Relaxed structures: I-42m Ag2ZnSnS4(001) on F-43m AlP(100)

1 cell of Ag2ZnSnS4(001) on 2 of AlP(100), with [100] along [001]; the film is strained by +0.2% and +0.2% in the plane and −0.3% along its normal. The learned potential PET-MAD placed the film on the substrate, for up to three pairs of terminations. DFT then relaxed up to 6 Å on each side of the interface, with the rest of the substrate held and the rest of the film rigid, and the same atoms of each slab alone.

The interface (8 Ag, 14 Al, 14 P, 16 S, 4 Sn and 4 Zn atoms), relaxed in r2SCAN+rVV10:
60
Lattice="3.8633 3.8633 0 -3.8633 3.8633 0 0 0 53.76" pbc="T T F"
P -1.929 3.616 6.511
P 1.932 4.116 6.512
Al -1.928 5.798 6.539
Al -3.862 3.863 7.919
Al 0 3.86 7.922
P 0.017 1.929 9.312
P -0.017 5.794 9.309
Al -1.929 5.796 10.687
Al 1.932 5.794 10.662
P -1.932 3.863 12.039
P 1.932 3.863 12.039
Al 0 0 13.405
Al 0 3.863 13.405
P 0 1.932 14.771
P 0 5.795 14.771
Al -1.932 1.932 16.137
Al 1.932 1.932 16.137
P -1.932 3.863 17.502
P 1.932 3.863 17.502
Al 0 0.002 18.856
Al 0 3.865 18.88
P -0.002 1.914 20.233
P 0.001 5.816 20.234
Al -1.932 1.933 21.608
Al 1.931 1.935 21.601
P -1.887 3.87 22.956
P 1.887 3.861 22.958
Al 0 3.866 24.228
Ag 0.002 0.007 24.31
S 0.064 2.064 25.805
S -0.07 5.671 25.802
Zn 1.929 1.932 27.225
Sn 1.928 5.797 27.244
S 1.961 3.792 28.625
S -1.962 3.937 28.626
Ag -0.001 0.002 30.271
Ag 0.002 3.861 30.27
S -0.051 1.927 31.907
S 0.046 5.798 31.905
Sn -1.934 5.79 33.301
Zn 1.928 5.789 33.3
S -1.926 3.809 34.695
S 1.929 3.907 34.697
Ag -3.862 3.861 36.328
Ag -0.001 3.866 36.329
S 0.046 1.934 37.963
S -0.051 5.79 37.966
Zn -1.935 5.789 39.359
Sn 1.93 5.79 39.359
S 1.937 3.809 40.754
S -1.934 3.907 40.755
Ag -0.001 0.002 42.388
Ag 0.002 3.861 42.387
S -0.048 1.954 44.025
S 0.078 5.772 44.023
Sn -1.915 5.79 45.407
Zn -1.919 1.925 45.469
S -2.251 3.84 46.854
S 2.288 3.877 46.853
Ag 0.019 3.851 47.267

The strained slab of I-42m Ag2ZnSnS4(001) alone (8 Ag, 16 S, 4 Sn and 4 Zn atoms), relaxed in r2SCAN+rVV10:
32
Lattice="3.8633 3.8633 0 -3.8633 3.8633 0 0 0 35.84" pbc="T T F"
Ag 3.855 3.866 6.982
S 0.016 2.272 7.396
S -0.021 5.461 7.394
Zn 1.929 1.929 8.78
Sn 1.928 5.795 8.841
S 1.956 3.8 10.224
S -1.953 3.926 10.226
Ag 0.003 3.85 11.861
Ag 0.001 7.718 11.861
S -0.05 1.915 13.498
S 0.047 5.786 13.495
Sn -1.932 5.778 14.892
Zn 1.93 5.778 14.891
S -1.924 3.798 16.286
S 1.931 3.896 16.287
Ag 0.001 3.854 17.92
Ag 0.003 7.713 17.919
S 0.047 1.923 19.554
S -0.05 5.779 19.556
Zn -1.934 5.778 20.949
Sn 1.931 5.778 20.95
S 1.939 3.798 22.344
S -1.933 3.896 22.346
Ag 0.003 3.85 23.977
Ag 0.001 7.718 23.978
S -0.046 1.942 25.616
S 0.08 5.76 25.613
Sn -1.914 5.778 26.997
Zn 1.946 5.777 27.06
S -2.249 3.828 28.445
S 2.29 3.865 28.444
Ag 0.02 3.84 28.858

The interface (8 Ag, 14 Al, 14 P, 16 S, 4 Sn and 4 Zn atoms), relaxed in r2SCAN+rVV10:
60
Lattice="3.8633 3.8633 0 -3.8633 3.8633 0 0 0 56" pbc="T T F"
P -1.93 3.85 6.649
Al -3.37 3.862 8.341
Al -0.495 3.865 8.345
P 0.002 1.931 9.613
P -0.004 5.797 9.616
Al 1.932 1.963 10.996
Al 1.933 5.763 10.992
P -1.931 3.861 12.333
P 1.931 3.864 12.372
Al 0 0 13.713
Al 0 3.863 13.713
P 0 1.932 15.079
P 0 5.795 15.079
Al -1.932 1.932 16.445
Al 1.932 1.932 16.445
P -1.932 3.863 17.811
P 1.932 3.863 17.811
Al 0 0 19.177
Al 0 3.863 19.177
P 0.008 1.94 20.54
P -0.01 5.787 20.546
Al -1.927 1.949 21.896
Al 1.924 1.923 21.935
P -1.961 3.847 23.31
P 2.004 3.888 23.252
Al 0.059 3.941 24.555
Al -0.013 7.583 24.759
P 0.486 2.01 25.938
Ag -0.667 5.605 26.253
S -0.484 3.022 27.689
S -0.477 7.243 28.058
Zn -2.461 2.902 29.263
Sn 1.418 2.986 29.355
S -2.345 4.814 30.68
S 1.456 4.994 30.74
Ag -0.449 1.099 32.347
Ag -0.451 4.967 32.347
S -0.405 3.035 33.981
S -0.502 6.891 33.984
Sn -2.384 3.028 35.378
Zn 1.477 3.027 35.377
S 1.487 4.91 36.772
S -2.385 5.008 36.773
Ag -0.451 1.103 38.406
Ag -0.449 4.962 38.405
S -0.502 3.028 40.042
S -0.405 6.899 40.04
Zn -2.386 3.027 41.435
Sn 1.479 3.027 41.436
S -2.377 4.91 42.83
S 1.479 5.008 42.832
Ag -0.449 1.099 44.463
Ag -0.451 4.967 44.464
S -0.372 3.01 46.099
S -0.498 6.918 46.102
Sn -2.366 3.027 47.483
Zn 1.494 3.026 47.546
S 1.162 4.941 48.931
S -2.026 4.978 48.93
Ag -0.432 1.089 49.344
